Relaxed crystal structures

HfZr3O (Pm-3m), relaxed in r2SCAN:
{"group": "Pm-3m", "cell": {"a": 4.534}, "sites": [["Hf", "1a", 0, 0, 0], ["Zr", "3c", 0, 0.5, 0.5], ["O", "1b", 0.5, 0.5, 0.5]]}

ThRh3B (Pm-3m), relaxed in r2SCAN:
{"group": "Pm-3m", "cell": {"a": 4.252}, "sites": [["Th", "1a", 0, 0, 0], ["Rh", "3c", 0, 0.5, 0.5], ["B", "1b", 0.5, 0.5, 0.5]]}

Yb3PbO (Pm-3m), relaxed in r2SCAN:
{"group": "Pm-3m", "cell": {"a": 4.789}, "sites": [["Yb", "3c", 0, 0.5, 0.5], ["Pb", "1a", 0, 0, 0], ["O", "1b", 0.5, 0.5, 0.5]]}

Yb3SnO (Pm-3m), relaxed in r2SCAN:
{"group": "Pm-3m", "cell": {"a": 4.758}, "sites": [["Yb", "3c", 0, 0.5, 0.5], ["Sn", "1a", 0, 0, 0], ["O", "1b", 0.5, 0.5, 0.5]]}

BaNbO3 (Pm-3m), relaxed in r2SCAN:
{"group": "Pm-3m", "cell": {"a": 4.1}, "sites": [["Ba", "1a", 0, 0, 0], ["Nb", "1b", 0.5, 0.5, 0.5], ["O", "3c", 0, 0.5, 0.5]]}

YbPd3B (Pm-3m), relaxed in r2SCAN:
{"group": "Pm-3m", "cell": {"a": 4.275}, "sites": [["Yb", "1a", 0, 0, 0], ["Pd", "3c", 0, 0.5, 0.5], ["B", "1b", 0.5, 0.5, 0.5]]}

Na3AuO (Pm-3m), relaxed in r2SCAN:
{"group": "Pm-3m", "cell": {"a": 4.54}, "sites": [["Na", "3c", 0, 0.5, 0.5], ["Au", "1a", 0, 0, 0], ["O", "1b", 0.5, 0.5, 0.5]]}
